Relaxed structures from a DFT study of these cases:
- dichlorobis(cyclopentadienyl)hafnium adsorbed on a full inhibitor layer of butanethiol (bound by BuSH → C4H9S* + ½ H2; 6.1 per nm²) on bare Cu(111)
- the reaction [C4H9S]* + HfCp2Cl2 → Cl* + [C4H9S]Hf(C5H5)2Cl (HfCp2Cl2 = dichlorobis(cyclopentadienyl)hafnium) at a full inhibitor layer of butanethiol (bound by BuSH → C4H9S* + ½ H2; 6.1 per nm²) on bare Cu(111)
- dichlorobis(cyclopentadienyl)hafnium adsorbed on a full inhibitor layer of butanethiol (bound by BuSH → C4H9S* + ½ H2; 6.1 per nm²), less one molecule per cell, on bare Cu(111)
- the reaction HfCp2Cl2 → Hf(C5H5)2Cl* + Cl* (HfCp2Cl2 = dichlorobis(cyclopentadienyl)hafnium) at a full inhibitor layer of butanethiol (bound by BuSH → C4H9S* + ½ H2; 6.1 per nm²), less one molecule per cell, on bare Cu(111)
- the reaction [C4H9S]* + HfCp2Cl2 → Cl* + [C4H9S]Hf(C5H5)2Cl (HfCp2Cl2 = dichlorobis(cyclopentadienyl)hafnium) at a full inhibitor layer of butanethiol (bound by BuSH → C4H9S* + ½ H2; 6.1 per nm²), less one molecule per cell, on bare Cu(111)

They can include metastable forms and reference structures, such as a clean host or a free molecule. Learned potentials proposed many of the starting structures, and made any amorphous part.

A slab (C42Cl2Cu108H82HfS8), relaxed in r2SCAN+rVV10 with the first 54 atoms held:
243
Lattice="13.0813 0 0 -6.5407 11.3288 0 0 0 32.5" pbc="T T F"
Cu 2.907 0 6
Cu 7.267 0 6
Cu 11.628 0 6
Cu 0.727 1.259 6
Cu 5.087 1.259 6
Cu 9.448 1.259 6
Cu -1.454 2.518 6
Cu 2.907 2.518 6
Cu 7.267 2.518 6
Cu 0.727 3.776 6
Cu 5.087 3.776 6
Cu 9.448 3.776 6
Cu -1.454 5.035 6
Cu 2.907 5.035 6
Cu 7.267 5.035 6
Cu -3.634 6.294 6
Cu 0.727 6.294 6
Cu 5.087 6.294 6
Cu -1.454 7.553 6
Cu 2.907 7.553 6
Cu 7.267 7.553 6
Cu -3.634 8.811 6
Cu 0.727 8.811 6
Cu 5.087 8.811 6
Cu -5.814 10.07 6
Cu -1.453 10.07 6
Cu 2.907 10.07 6
Cu 1.454 0 8.056
Cu 5.814 0 8.056
Cu 10.174 0 8.056
Cu -0.727 1.259 8.056
Cu 3.634 1.259 8.056
Cu 7.994 1.259 8.056
Cu 1.454 2.518 8.056
Cu 5.814 2.518 8.056
Cu 10.174 2.518 8.056
Cu -0.727 3.776 8.056
Cu 3.634 3.776 8.056
Cu 7.994 3.776 8.056
Cu -2.907 5.035 8.056
Cu 1.454 5.035 8.056
Cu 5.814 5.035 8.056
Cu -0.727 6.294 8.056
Cu 3.634 6.294 8.056
Cu 7.994 6.294 8.056
Cu -2.907 7.553 8.056
Cu 1.454 7.553 8.056
Cu 5.814 7.553 8.056
Cu -5.087 8.811 8.056
Cu -0.727 8.811 8.056
Cu 3.634 8.811 8.056
Cu -2.907 10.07 8.056
Cu 1.454 10.07 8.056
Cu 5.814 10.07 8.056
Cu 2.17 1.248 10.14
Cu 6.528 1.243 10.134
Cu 10.886 1.244 10.137
Cu -0.008 2.502 10.074
Cu 4.357 2.524 10.117
Cu 8.717 2.521 10.101
Cu 2.186 3.747 10.092
Cu 6.52 3.745 10.106
Cu 10.893 3.746 10.093
Cu -0.033 5.024 10.08
Cu 4.355 5.024 10.101
Cu 8.722 5.025 10.101
Cu -2.19 6.303 10.093
Cu 2.184 6.3 10.09
Cu 6.519 6.304 10.105
Cu -0.008 7.545 10.078
Cu 4.357 7.524 10.116
Cu 8.719 7.527 10.103
Cu -2.192 8.805 10.138
Cu 2.169 8.802 10.141
Cu 6.529 8.806 10.136
Cu -4.36 10.064 10.093
Cu 0.002 10.063 10.105
Cu 4.363 10.065 10.094
Cu -2.176 11.313 10.096
Cu 2.181 11.313 10.095
Cu 6.545 11.311 10.104
Cu 5.089 1.279 12.147
Cu 9.452 1.266 12.148
Cu -1.435 2.566 12.145
Cu 0.724 3.801 12.084
Cu -1.445 5.027 12.105
Cu 2.859 5.026 12.098
Cu 7.284 5.027 12.057
Cu 0.725 6.25 12.084
Cu -1.433 7.488 12.148
Cu -3.626 8.787 12.148
Cu 5.088 8.772 12.146
Cu -5.806 10.115 12.149
Cu 2.912 10.117 12.135
Cu -3.628 11.266 12.131
Cu 0.734 11.263 12.142
Cu 5.095 11.261 12.147
Cu 0.725 1.285 12.157
Cu 2.873 2.598 12.188
Cu 7.265 2.583 12.158
Cu 5.083 3.786 12.211
Cu 9.469 3.751 12.17
Cu -3.61 6.301 12.179
Cu 5.085 6.27 12.211
Cu 2.873 7.452 12.184
Cu 7.267 7.47 12.155
Cu 0.725 8.766 12.164
Cu -1.444 10.115 12.156
S 3.555 1.247 13.886
S 7.919 1.264 13.898
S 12.266 1.254 13.916
S -0.809 8.805 13.931
S 3.547 8.808 13.882
S 7.932 8.792 13.899
S 10.075 5.015 14.009
S 4.968 5.03 14.129
H 7.151 4.127 14.643
H 7.176 5.895 14.6
H -0.836 5.87 14.683
H -0.89 4.096 14.761
C -1.435 5.013 15.004
C 6.614 5.027 14.959
H 5.197 2.344 15.237
H 5.401 9.533 15.228
H 1.032 9.639 15.244
H 1.022 0.475 15.266
H 5.395 0.579 15.278
H 9.758 0.563 15.283
H 0.902 2.239 15.297
H 9.566 2.326 15.285
H -3.48 7.808 15.314
H 5.205 7.768 15.259
H 0.913 7.878 15.344
C 4.678 8.722 15.342
H -3.323 9.573 15.257
C 0.328 1.312 15.374
C 4.67 1.393 15.352
C 9.032 1.375 15.373
C -4.033 8.751 15.375
C 0.338 8.807 15.389
C -1.76 5.101 16.48
C 6.52 5.067 16.474
H 12.002 0.31 16.638
C 3.867 1.337 16.637
H 8.46 5.947 16.643
C 3.885 8.831 16.63
H -5.393 9.815 16.646
H 3.313 9.768 16.624
H 7.679 0.328 16.667
H 3.287 0.406 16.662
C -0.48 1.229 16.655
C 8.222 1.281 16.652
H 7.458 2.067 16.663
H 11.884 2.058 16.692
H 3.142 2.158 16.651
H 8.471 4.211 16.66
H -2.39 5.981 16.657
H 3.152 8.019 16.681
H -1.198 8.134 16.734
H 7.483 8.076 16.686
C -4.841 8.868 16.653
C -0.453 8.937 16.677
H -1.021 9.875 16.656
H -2.358 4.233 16.783
H 5.957 4.201 16.842
H 5.962 5.955 16.796
C 7.932 5.08 17.05
H 0.092 6.049 17.023
H 0.112 4.314 17.22
C -0.518 5.201 17.353
H 1.15 0.458 17.829
H 5.513 0.625 17.83
H 9.896 0.648 17.846
H -3.175 9.549 17.837
H 5.555 9.561 17.777
H 1.222 9.657 17.823
C 0.388 1.242 17.91
C 4.755 1.414 17.875
C 9.094 1.392 17.899
H 5.305 2.362 17.863
H 9.591 2.37 17.907
H -3.452 7.824 17.923
H 5.309 7.833 17.893
C -3.965 8.793 17.901
C 4.778 8.793 17.866
C 0.434 8.903 17.92
H 0.94 2.188 17.966
H 0.951 7.938 17.977
C 8.004 5.095 18.565
C -0.889 5.372 18.819
H 9.041 5.124 18.912
H -1.597 6.197 18.942
H 7.539 4.204 18.995
H 7.493 5.966 18.981
H 12.085 0.097 19.126
Cl 2.72 5.137 19.087
H 7.853 0.209 19.231
H 3.414 0.354 19.215
C -0.431 1.031 19.177
C 8.307 1.202 19.19
C 3.961 1.3 19.169
H 3.234 2.113 19.242
H -1.37 4.47 19.213
C -4.754 8.985 19.191
C 3.994 8.986 19.156
C -0.347 9.141 19.207
H 3.462 9.942 19.154
H -5.237 9.965 19.216
H -0.829 10.123 19.2
H 11.927 1.84 19.319
H 7.499 1.935 19.268
H 3.25 8.198 19.287
H 7.539 8.234 19.286
H -1.134 8.393 19.332
H -0.01 5.59 19.425
H 4.618 1.347 20.043
H 5.392 3.883 19.968
H 5.358 6.56 19.986
H 4.646 8.977 20.033
H 0.2 0.986 20.067
H 8.947 1.313 20.068
H -4.108 8.905 20.068
H 0.305 9.086 20.081
H 0.762 3.297 20.229
C 5.292 4.505 20.844
C 5.281 5.924 20.854
C 1.078 3.528 21.232
Hf 2.968 5.167 21.482
H 2.704 2.048 21.592
H -0.183 5.281 21.753
C 2.12 2.885 21.943
Cl 2.136 7.378 21.918
C 0.58 4.572 22.033
C 5.089 4.058 22.163
C 5.081 6.349 22.18
H 5.047 3.028 22.481
H 4.988 7.371 22.509
C 4.931 5.2 22.994
C 2.235 3.519 23.208
C 1.297 4.568 23.257
H 2.93 3.253 23.989
H 4.761 5.196 24.06
H 1.163 5.267 24.068

A slab (C42Cl2Cu108H82HfS8), relaxed in r2SCAN+rVV10 with the first 54 atoms held:
243
Lattice="13.0813 0 0 -6.5407 11.3288 0 0 0 32.5" pbc="T T F"
Cu 2.907 0 6
Cu 7.267 0 6
Cu 11.628 0 6
Cu 0.727 1.259 6
Cu 5.087 1.259 6
Cu 9.448 1.259 6
Cu -1.454 2.518 6
Cu 2.907 2.518 6
Cu 7.267 2.518 6
Cu 0.727 3.776 6
Cu 5.087 3.776 6
Cu 9.448 3.776 6
Cu -1.454 5.035 6
Cu 2.907 5.035 6
Cu 7.267 5.035 6
Cu -3.634 6.294 6
Cu 0.727 6.294 6
Cu 5.087 6.294 6
Cu -1.454 7.553 6
Cu 2.907 7.553 6
Cu 7.267 7.553 6
Cu -3.634 8.811 6
Cu 0.727 8.811 6
Cu 5.087 8.811 6
Cu -5.814 10.07 6
Cu -1.453 10.07 6
Cu 2.907 10.07 6
Cu 1.454 0 8.056
Cu 5.814 0 8.056
Cu 10.174 0 8.056
Cu -0.727 1.259 8.056
Cu 3.634 1.259 8.056
Cu 7.994 1.259 8.056
Cu 1.454 2.518 8.056
Cu 5.814 2.518 8.056
Cu 10.174 2.518 8.056
Cu -0.727 3.776 8.056
Cu 3.634 3.776 8.056
Cu 7.994 3.776 8.056
Cu -2.907 5.035 8.056
Cu 1.454 5.035 8.056
Cu 5.814 5.035 8.056
Cu -0.727 6.294 8.056
Cu 3.634 6.294 8.056
Cu 7.994 6.294 8.056
Cu -2.907 7.553 8.056
Cu 1.454 7.553 8.056
Cu 5.814 7.553 8.056
Cu -5.087 8.811 8.056
Cu -0.727 8.811 8.056
Cu 3.634 8.811 8.056
Cu -2.907 10.07 8.056
Cu 1.454 10.07 8.056
Cu 5.814 10.07 8.056
Cu 2.172 1.248 10.137
Cu 6.53 1.244 10.132
Cu 10.887 1.245 10.136
Cu -0.008 2.503 10.072
Cu 4.36 2.524 10.115
Cu 8.719 2.521 10.1
Cu 2.187 3.748 10.09
Cu 6.523 3.745 10.103
Cu 10.895 3.747 10.092
Cu -0.032 5.024 10.077
Cu 4.358 5.025 10.099
Cu 8.723 5.025 10.1
Cu -2.188 6.303 10.091
Cu 2.186 6.301 10.088
Cu 6.522 6.303 10.102
Cu -0.007 7.546 10.075
Cu 4.359 7.524 10.115
Cu 8.72 7.528 10.1
Cu -2.192 8.806 10.138
Cu 2.171 8.802 10.138
Cu 6.531 8.807 10.133
Cu -4.359 10.064 10.091
Cu 0.003 10.063 10.102
Cu 4.364 10.065 10.091
Cu -2.175 11.314 10.094
Cu 2.182 11.314 10.092
Cu 6.546 11.312 10.101
Cu 5.09 1.278 12.144
Cu 9.451 1.266 12.147
Cu -1.433 2.566 12.143
Cu 0.726 3.801 12.08
Cu -1.444 5.028 12.104
Cu 2.862 5.026 12.093
Cu 7.284 5.027 12.055
Cu 0.727 6.251 12.08
Cu -1.431 7.489 12.145
Cu 7.27 7.472 12.149
Cu -3.627 8.789 12.147
Cu 5.089 8.774 12.142
Cu -5.804 10.116 12.144
Cu 2.915 10.115 12.13
Cu -3.626 11.268 12.125
Cu 0.736 11.262 12.136
Cu 5.096 11.263 12.143
Cu 0.728 1.286 12.152
Cu 2.876 2.597 12.187
Cu 7.269 2.582 12.153
Cu 5.087 3.784 12.207
Cu 9.47 3.752 12.168
Cu -3.609 6.303 12.174
Cu 5.088 6.272 12.206
Cu 2.877 7.453 12.182
Cu 0.728 8.765 12.159
Cu -1.442 10.114 12.153
S 3.561 1.249 13.886
S 7.908 1.264 13.897
S 12.278 1.259 13.911
S -0.8 8.805 13.926
S 3.554 8.81 13.881
S 7.921 8.794 13.898
S 10.08 5.02 14.004
S 4.979 5.029 14.119
H 7.193 5.881 14.592
H 7.151 4.113 14.662
H -0.833 5.879 14.685
H -0.888 4.104 14.772
C -1.433 5.022 15.007
C 6.62 5.023 14.959
H 5.189 2.37 15.237
H 5.408 9.535 15.23
H -3.323 9.584 15.241
H 1.043 9.644 15.236
H 1.036 0.5 15.271
H 5.403 0.606 15.288
H 9.759 0.577 15.276
H 0.904 2.264 15.292
H 9.559 2.34 15.27
H -3.483 7.819 15.312
H 5.203 7.77 15.27
H 0.916 7.883 15.349
C 4.681 8.728 15.346
C 0.336 1.333 15.372
C 4.671 1.414 15.356
C 9.03 1.387 15.365
C -4.034 8.763 15.369
C 0.346 8.816 15.387
C -1.767 5.117 16.481
C 6.511 5.09 16.472
H 12.015 0.329 16.639
C 8.227 1.296 16.649
C 3.867 1.356 16.641
C 3.887 8.848 16.633
H -5.382 9.841 16.642
H 3.323 9.79 16.623
H -1.005 9.902 16.649
H 7.688 0.34 16.672
H 3.294 0.421 16.669
C -0.472 1.252 16.653
H -1.193 2.077 16.686
H 7.46 2.079 16.66
H 3.136 2.173 16.653
H 8.455 4.225 16.703
H -2.395 6 16.65
H 8.454 5.963 16.653
H 3.149 8.042 16.689
H 7.487 8.102 16.693
H -1.196 8.161 16.735
C -4.834 8.891 16.651
C -0.445 8.958 16.674
H 5.938 4.233 16.848
H -2.37 4.253 16.781
H 5.955 5.986 16.773
H 0.083 6.063 17.038
C 7.914 5.105 17.067
H 0.098 4.326 17.234
C -0.53 5.215 17.363
H 1.16 0.491 17.829
H 5.517 0.658 17.836
H 9.907 0.673 17.839
H -3.155 9.569 17.819
H 5.563 9.571 17.777
H 1.234 9.671 17.821
C 0.397 1.273 17.907
C 4.755 1.444 17.878
C 9.105 1.417 17.891
H 5.301 2.394 17.862
H 9.601 2.396 17.889
H -3.444 7.846 17.919
H 5.304 7.845 17.902
C -3.951 8.819 17.894
C 4.781 8.809 17.87
C 0.442 8.92 17.917
H 0.946 2.221 17.957
H 0.956 7.953 17.972
C 7.958 5.148 18.583
C -0.912 5.385 18.827
H -1.611 6.218 18.947
H 7.485 4.265 19.019
H 8.987 5.185 18.952
H 7.437 6.026 18.97
H 12.099 0.131 19.132
Cl 2.712 5.178 19.13
H 7.873 0.244 19.24
H 3.419 0.384 19.223
C -0.42 1.068 19.177
C 8.325 1.238 19.187
C 3.964 1.332 19.174
H 3.235 2.144 19.248
H -1.409 4.487 19.211
C -4.728 9.025 19.188
C 3.998 9.015 19.159
C -0.336 9.159 19.205
H -5.201 10.01 19.212
H 3.473 9.975 19.152
H -0.806 10.146 19.205
H 11.937 1.876 19.315
H 7.515 1.969 19.262
H 3.25 8.233 19.296
H 7.559 8.281 19.294
H -1.131 8.419 19.324
H -0.036 5.589 19.442
H 4.623 1.381 20.047
H 5.378 3.921 20.018
H 4.652 9.008 20.036
H 0.214 1.029 20.066
H 8.969 1.359 20.061
H 5.352 6.599 20.061
H -4.076 8.944 20.061
H 0.315 9.09 20.079
H 0.736 3.35 20.256
C 5.274 4.536 20.898
C 5.267 5.954 20.921
C 1.05 3.573 21.262
Hf 2.949 5.198 21.526
H 2.665 2.079 21.618
H -0.202 5.331 21.788
C 2.086 2.919 21.972
Cl 2.124 7.412 21.959
C 0.556 4.616 22.067
C 5.062 4.077 22.212
C 5.06 6.367 22.25
H 5.017 3.044 22.521
H 4.968 7.386 22.588
C 4.902 5.212 23.052
C 2.201 3.544 23.241
C 1.27 4.6 23.292
H 2.891 3.269 24.023
H 4.726 5.198 24.117
H 1.138 5.295 24.107

A slab (C42Cl2Cu108H82HfS8), relaxed in r2SCAN+rVV10 with the first 54 atoms held:
243
Lattice="13.0813 0 0 -6.5407 11.3288 0 0 0 32.5" pbc="T T F"
Cu 2.907 0 6
Cu 7.267 0 6
Cu 11.628 0 6
Cu 0.727 1.259 6
Cu 5.087 1.259 6
Cu 9.448 1.259 6
Cu -1.454 2.518 6
Cu 2.907 2.518 6
Cu 7.267 2.518 6
Cu 0.727 3.776 6
Cu 5.087 3.776 6
Cu 9.448 3.776 6
Cu -1.454 5.035 6
Cu 2.907 5.035 6
Cu 7.267 5.035 6
Cu -3.634 6.294 6
Cu 0.727 6.294 6
Cu 5.087 6.294 6
Cu -1.454 7.553 6
Cu 2.907 7.553 6
Cu 7.267 7.553 6
Cu -3.634 8.811 6
Cu 0.727 8.811 6
Cu 5.087 8.811 6
Cu -5.814 10.07 6
Cu -1.453 10.07 6
Cu 2.907 10.07 6
Cu 1.454 0 8.056
Cu 5.814 0 8.056
Cu 10.174 0 8.056
Cu -0.727 1.259 8.056
Cu 3.634 1.259 8.056
Cu 7.994 1.259 8.056
Cu 1.454 2.518 8.056
Cu 5.814 2.518 8.056
Cu 10.174 2.518 8.056
Cu -0.727 3.776 8.056
Cu 3.634 3.776 8.056
Cu 7.994 3.776 8.056
Cu -2.907 5.035 8.056
Cu 1.454 5.035 8.056
Cu 5.814 5.035 8.056
Cu -0.727 6.294 8.056
Cu 3.634 6.294 8.056
Cu 7.994 6.294 8.056
Cu -2.907 7.553 8.056
Cu 1.454 7.553 8.056
Cu 5.814 7.553 8.056
Cu -5.087 8.811 8.056
Cu -0.727 8.811 8.056
Cu 3.634 8.811 8.056
Cu -2.907 10.07 8.056
Cu 1.454 10.07 8.056
Cu 5.814 10.07 8.056
Cu 8.725 0.001 10.097
Cu 2.154 1.207 10.089
Cu 6.527 1.234 10.144
Cu -0.01 2.542 10.117
Cu 4.375 2.503 10.069
Cu 8.723 2.511 10.097
Cu 6.537 3.743 10.091
Cu 2.141 3.778 10.065
Cu 10.884 3.776 10.071
Cu -0.036 5.014 10.147
Cu 4.368 5.023 10.08
Cu 8.701 5.024 10.082
Cu -2.191 6.272 10.08
Cu 2.182 6.31 10.094
Cu 6.528 6.303 10.106
Cu -0.025 7.518 10.092
Cu 4.364 7.534 10.121
Cu 8.726 7.527 10.103
Cu 2.162 8.804 10.115
Cu 6.537 8.806 10.135
Cu -4.345 10.051 10.112
Cu 0.005 10.061 10.109
Cu 4.362 10.071 10.113
Cu -2.175 11.292 10.121
Cu 6.536 11.306 10.097
Cu 10.911 1.285 10.169
Cu -2.179 8.762 10.182
Cu 2.876 2.511 11.961
Cu 2.932 5.037 12.047
Cu 0.704 1.302 12.125
Cu 7.273 2.551 12.145
Cu 5.099 3.735 12.144
Cu 9.405 3.78 12.136
Cu 7.255 5.007 12.091
Cu 9.414 6.249 12.146
Cu 0.805 6.269 12.083
Cu 0.688 8.743 12.139
Cu -5.779 10.134 12.15
Cu 2.866 10.092 12.102
Cu 5.09 1.251 12.178
Cu 9.476 1.28 12.162
Cu -1.429 2.817 12.189
Cu 5.113 6.282 12.182
Cu -1.441 7.241 12.216
Cu 2.911 7.524 12.191
Cu 7.295 7.461 12.164
Cu -3.638 8.774 12.177
Cu 5.148 8.784 12.166
Cu -1.462 10.067 12.176
Cu -3.623 11.316 12.186
Cu 0.721 11.262 12.178
Cu 5.076 11.267 12.161
Cu 0.83 3.822 12.251
S -2.019 4.991 13.204
S 12.266 1.287 13.847
S 8.016 1.215 13.939
S -0.816 8.683 13.902
S 3.715 8.766 13.918
S 7.772 8.797 13.941
S 3.724 1.216 14.065
Cu 3.369 3.464 14.114
S 5.039 4.974 14.077
Cl 1.363 4.42 14.598
H 6.952 3.85 15.05
C -1.835 4.872 15.022
H 1.138 1.698 15.186
H -1.325 3.915 15.164
H 1.067 7.851 15.171
H -3.336 8.082 15.159
H 0.952 9.618 15.238
H -5.862 11.309 15.182
C 0.305 1.002 15.292
C 6.367 4.733 15.326
H 7.013 5.615 15.254
H -1.122 5.66 15.276
H 5.251 7.514 15.268
C 0.381 8.689 15.32
H -3.64 9.811 15.341
H 3.057 11.304 15.268
C 9.117 0.947 15.41
H 9.891 1.717 15.367
H 9.207 4.335 15.425
C -4.112 8.824 15.353
H -1.333 11.168 15.355
C 4.815 0.848 15.507
H 5.652 1.548 15.459
H 3.573 7.005 15.545
C 4.234 7.87 15.452
C 9.997 4.946 15.875
H 9.62 5.975 15.902
H 4.862 9.607 16.542
C -0.427 1.211 16.601
H -0.835 2.228 16.629
H 7.715 7.59 16.583
C -0.371 8.59 16.633
H 7.499 0.286 16.658
H 11.801 0.528 16.666
C 8.311 1.021 16.693
H 5.163 3.668 16.748
C 5.733 4.604 16.701
H -0.889 7.626 16.68
C -4.852 8.558 16.651
C 4.169 8.765 16.669
H -1.157 9.354 16.662
H 3.217 0.245 16.808
C 4.025 0.985 16.794
H 3.534 1.967 16.81
H 7.826 2.002 16.757
H 5.003 5.408 16.84
H 3.165 9.194 16.755
H 7.439 9.308 16.781
H 10.39 3.344 17.239
C 10.292 4.433 17.291
H -0.632 4.757 17.385
H 1.35 1.678 17.708
H 7.47 3.832 17.706
H 7.338 5.575 17.742
C 0.487 1.011 17.805
C 6.754 4.65 17.828
H 5.512 7.568 17.85
H -3.188 7.759 17.756
H 1.313 7.983 17.839
H 1.063 9.712 17.77
H -5.648 11.321 17.792
C 9.164 0.79 17.938
H 9.992 1.503 17.948
H 9.433 4.632 17.935
C -1.539 5.006 17.945
C 4.509 7.999 17.946
C -3.927 8.561 17.864
C 0.535 8.756 17.85
H -3.353 9.495 17.878
H 3.084 11.127 17.88
C 4.894 0.833 18.036
H 5.647 1.628 18.048
H -1.597 6.095 18.022
H -1.087 11.223 17.976
H 3.819 7.153 18.055
H 1.892 3.508 19.047
H -1.424 4.624 18.962
H 0.853 5.977 18.954
C -0.22 1.267 19.128
H 5.13 9.718 19.109
H 11.978 0.632 19.234
C 8.375 0.918 19.235
H -0.55 2.308 19.203
C 6.11 4.573 19.204
H 7.829 7.468 19.193
C -4.677 8.399 19.179
C -0.237 8.706 19.164
C 4.446 8.87 19.192
H -1.046 9.44 19.173
H 7.557 0.194 19.279
C 4.082 0.867 19.323
H 7.935 1.916 19.329
H 5.549 3.642 19.318
H -0.689 7.728 19.337
H 7.698 9.22 19.331
H 3.438 9.27 19.341
H 3.361 0.044 19.358
H 3.516 1.8 19.395
H 5.405 5.394 19.355
C 1.616 5.643 19.639
C 2.122 4.317 19.725
H 0.439 1.069 19.976
H 6.856 4.616 20.002
H -3.993 8.378 20.03
H 0.407 8.921 20.019
H 9.014 0.753 20.105
H 4.719 8.306 20.087
H 4.722 0.79 20.206
C 2.208 6.414 20.654
C 3.07 4.296 20.786
H 1.978 7.444 20.878
H 3.657 3.445 21.092
C 3.098 5.584 21.389
Cl -1.052 6.011 21.67
Hf 0.891 4.626 21.803
H 1.801 1.594 21.852
H -0.845 2.03 21.994
H 3.735 5.896 22.203
C 1.306 2.279 22.526
C -0.089 2.522 22.588
C 1.942 3.111 23.47
H 3.006 3.175 23.639
C -0.311 3.502 23.592
H -1.266 3.92 23.865
C 0.953 3.891 24.122
H 1.124 4.596 24.921
